Relaxed crystal structures

Pr2SeS2 (P-3m1), relaxed in r2SCAN+rVV10:
{"group": "P-3m1", "cell": {"a": 4.609, "c": 7.395}, "sites": [["Pr", "2d", "1/3", "2/3", 0.25], ["Se", "1a", 0, 0, 0], ["S", "2d", "1/3", "2/3", 0.6406]]}
